Relaxed crystal structures

Y4AuGa12 (Im-3m), relaxed in r2SCAN:
{"group": "Im-3m", "cell": {"a": 8.626}, "sites": [["Y", "8c", 0.25, 0.25, 0.25], ["Au", "2a", 0, 0, 0], ["Ga", "12d", 0.25, 0, 0.5], ["Ga", "12e", 0.3056, 0, 0]]}

Ca2ZnGa3 (P-6m2), relaxed in r2SCAN:
{"group": "P-6m2", "cell": {"a": 4.365, "c": 7.895}, "sites": [["Ca", "2g", 0, 0, 0.2574], ["Ga", "1c", "1/3", "2/3", 0], ["Ga", "1e", "2/3", "1/3", 0], ["Zn", "1d", "1/3", "2/3", 0.5], ["Ga", "1f", "2/3", "1/3", 0.5]]}

ScNiGa3 (Pnma), relaxed in r2SCAN:
{"group": "Pnma", "cell": {"a": 7.901, "b": 3.937, "c": 10.191}, "sites": [["Sc", "4c", 0.1973, 0.25, 0.016], ["Ni", "4c", 0.1057, 0.25, 0.3538], ["Ga", "4c", 0.0597, 0.25, 0.5862], ["Ga", "4c", 0.3546, 0.25, 0.715], ["Ga", "4c", 0.3963, 0.25, 0.311]]}
